Relaxed point defects in Ca3N4 (P-1)

Each is one defect in a periodic cell, named by the atoms that it adds and removes. Nearby atoms may have rearranged, and its site needn't be the most stable one. Unless it was free, the lattice is the bulk crystal's, which may come from another functional.

One interstitial He atom (Ca12HeN16), relaxed in r2SCAN with the lattice free:
29
Lattice="-3.3367 -5.5331 0.0154 4.1854 -3.2297 -6.0166 6.3072 -11.1943 -0.003" pbc="T T T"
N 7.236 -12.562 -5.984
He 0.857 -8.776 -5.991
N 4.078 -6.962 -5.982
Ca 5.92 -17.876 -4.636
Ca 6.559 -14.439 -4.556
Ca 2.778 -12.295 -4.648
Ca 6.072 -11.052 -4.508
Ca 3.426 -8.845 -4.539
Ca 2.916 -5.472 -4.493
N 4.691 -12.695 -3.393
N 5.598 -8.683 -3.37
N 1.527 -7.112 -3.388
N 2.436 -3.098 -3.38
N 5.15 -15.945 -3.341
N 1.991 -10.359 -3.348
N 4.722 -16.867 -2.608
N 5.632 -12.854 -2.6
N 1.561 -11.282 -2.616
N 5.169 -9.607 -2.639
N 2.469 -7.27 -2.595
N 2.008 -4.02 -2.647
Ca 4.244 -14.494 -1.493
Ca 1.088 -8.913 -1.479
Ca 3.733 -11.12 -1.448
Ca 0.601 -5.527 -1.431
Ca 1.24 -2.089 -1.351
Ca 4.381 -7.671 -1.338
N 3.082 -13.004 -0.006
N -0.077 -7.403 -0.003
